Relaxed point defects in Zr5TiN6 (C2/m)

Each is one defect in a periodic cell, named by the atoms that it adds and removes. Nearby atoms may have rearranged, and its site needn't be the most stable one. Unless it was free, the lattice is the bulk crystal's, which may come from another functional.

One N vacancy (N35Ti6Zr30), relaxed in r2SCAN:
71
Lattice="0 9.6252 0 8.3438 -4.8126 0.0063 3.709 0 -10.4617" pbc="T T T"
Zr 6.499 -1.585 -10.455
Zr 9.273 -0.012 -10.453
Zr 6.477 1.586 -10.457
Zr 6.473 4.814 -10.454
Zr 3.711 6.391 -10.458
Zr 9.281 -3.208 -10.447
Zr 3.707 0.017 -10.45
Zr 3.703 3.227 -10.437
N 10.219 -1.567 -9.108
N 7.376 0.004 -9.127
N 4.656 1.581 -9.123
N 10.203 1.595 -9.134
N 7.439 3.244 -9.126
N 4.598 4.815 -9.124
N 10.154 4.808 -9.123
N 7.43 6.388 -9.123
N 4.657 8.051 -9.134
Zr 11.11 -3.24 -7.862
Ti 11.081 0.083 -7.92
Zr 5.593 3.21 -7.862
Zr 8.351 -1.6 -7.846
Ti 5.548 0.009 -7.848
Zr 8.335 1.601 -7.836
Ti 8.342 4.83 -7.827
Zr 5.553 6.41 -7.841
Zr 2.788 8.029 -7.842
N 9.246 -3.233 -6.562
N 6.476 -1.577 -6.563
N 3.75 -0.007 -6.555
N 9.308 -0.002 -6.559
N 6.478 1.569 -6.561
N 9.25 3.238 -6.557
N 6.529 4.82 -6.562
N 3.685 6.385 -6.572
Zr 4.631 -1.595 -5.235
Zr 10.179 -1.599 -5.202
Zr 1.865 0.008 -5.239
Zr 7.422 0.006 -5.232
Zr 4.657 1.566 -5.193
Zr 7.401 3.225 -5.23
Zr 4.645 4.83 -5.204
Zr 1.862 6.393 -5.238
Zr 7.422 6.391 -5.23
N 8.357 -1.576 -3.889
N 5.538 -0.021 -3.893
N 2.797 1.558 -3.88
N 8.367 1.578 -3.894
N 5.595 3.235 -3.877
N 2.737 4.82 -3.897
N 8.316 4.808 -3.898
N 5.588 6.39 -3.889
N 2.794 8.049 -3.892
Zr 6.49 -1.607 -2.591
Ti 3.717 0.022 -2.636
Zr 0.935 1.605 -2.614
Zr 6.487 1.603 -2.616
Zr 3.709 3.212 -2.638
Zr 9.264 3.21 -2.611
Ti 0.95 4.798 -2.635
Ti 6.471 4.797 -2.641
Zr 3.708 6.403 -2.618
N 7.402 -3.242 -1.336
N 4.607 -1.574 -1.344
N 1.887 -0.009 -1.329
N 7.459 0 -1.333
N 4.613 1.58 -1.326
N 1.839 3.236 -1.33
N 7.404 3.24 -1.323
N 4.664 4.811 -1.314
N 1.837 6.397 -1.335
Zr 5.567 3.222 -0.004
